Relaxed point defects in Li12Al13O26 (P-1)

Each is one defect in a periodic cell, named by the atoms that it adds and removes. Nearby atoms may have rearranged, and its site needn't be the most stable one. Unless it was free, the lattice is the bulk crystal's, which may come from another functional.

One O vacancy (Al26Li24O51), relaxed in r2SCAN:
101
Lattice="2.3304 -2.2429 9.4231 5.0521 -8.7522 -0.0012 10.1069 0.0015 -0.0012" pbc="T T T"
Li 6.242 -4.056 0.003
O 10.873 -8.507 1.336
O 8.133 -7.856 1.341
O 12.811 -6.443 1.346
O 10.086 -5.874 1.28
O 3.969 -1.776 1.297
O 8.453 -0.384 1.305
O 5.451 -7.117 1.389
O 7.411 -5.126 1.377
O 4.661 -4.44 1.382
O 9.422 -3.088 1.445
O 6.654 -2.458 1.366
O 12.004 -3.728 1.464
O 1.171 -1.215 1.504
Al 10.461 -4.402 2.212
Al 9.607 -1.393 2.197
Al 13.989 -7.567 2.324
Al 11.278 -6.961 2.347
Al 2.514 -2.164 2.265
Al 9.351 -8.936 2.352
Al 6.585 -8.302 2.398
Al 8.52 -6.3 2.357
Al 5.831 -5.588 2.382
Al 3.112 -4.901 2.392
Al 7.8 -3.564 2.392
Al 5.107 -2.899 2.372
Al 6.982 -0.859 2.361
O 7.829 -9.423 3.337
O 15.106 -8.723 3.314
O 12.429 -8.036 3.363
O 9.722 -7.373 3.352
O 7.004 -6.719 3.402
O 4.256 -6.014 3.395
O 11.624 -5.32 3.36
O 9.001 -4.673 3.363
O 6.24 -4.016 3.402
O 3.466 -3.309 3.39
O 8.236 -1.99 3.37
O 5.465 -1.329 3.369
Li 13.723 -9.247 4.704
Li 10.882 -8.523 4.728
Li 8.086 -7.936 4.747
Li 5.467 -7.27 4.737
Li 12.865 -6.558 4.735
Li 10.104 -5.824 4.724
Li 3.761 -1.765 4.747
Li 7.358 -5.205 4.765
Li 4.696 -4.5 4.776
Li 9.18 -3.143 4.845
Li 6.552 -2.448 4.758
Li 12.189 -3.895 4.862
O 12.036 -9.661 6.044
O 9.316 -8.976 6.036
O 13.997 -7.642 6.042
O 11.273 -6.962 6.046
O 10.491 -4.269 6.029
O 6.619 -8.262 6.073
O 8.552 -6.281 6.064
O 5.828 -5.608 6.077
O 13.233 -4.963 6.065
O 7.761 -3.609 6.063
O 5.058 -2.939 6.063
O 2.357 -2.298 6.08
O 9.669 -1.613 6.052
Al 15.175 -8.779 7.004
Al 10.483 -10.102 7.051
Al 7.748 -9.454 7.064
Al 12.439 -8.096 7.053
Al 9.704 -7.423 7.06
Al 6.994 -6.747 7.087
Al 14.384 -6.071 7.084
Al 11.662 -5.403 7.075
Al 8.942 -4.725 7.078
Al 6.213 -4.043 7.085
Al 3.486 -3.36 7.134
Al 10.901 -2.685 7.054
Al 8.16 -2.023 7.08
O 16.29 -9.857 8.029
O 8.977 -10.538 8.064
O 13.599 -9.206 8.073
O 10.883 -8.532 8.068
O 8.166 -7.865 8.1
O 5.429 -7.179 8.102
O 12.828 -6.533 8.091
O 10.106 -5.851 8.088
O 7.388 -5.169 8.101
O 4.661 -4.491 8.122
O 12.03 -3.874 8.07
O 9.327 -3.161 8.087
O 6.613 -2.471 8.09
Li 14.03 -7.716 9.324
Li 11.21 -7.036 9.342
Li 10.497 -4.166 9.346
Li 14.858 -10.338 9.364
Li 12.043 -9.662 9.389
Li 9.206 -9.086 9.411
Li 6.639 -8.417 9.39
Li 5.901 -5.627 9.378
Li 13.193 -4.853 9.411
Li 7.791 -3.574 9.408
Li 5.024 -2.831 9.367
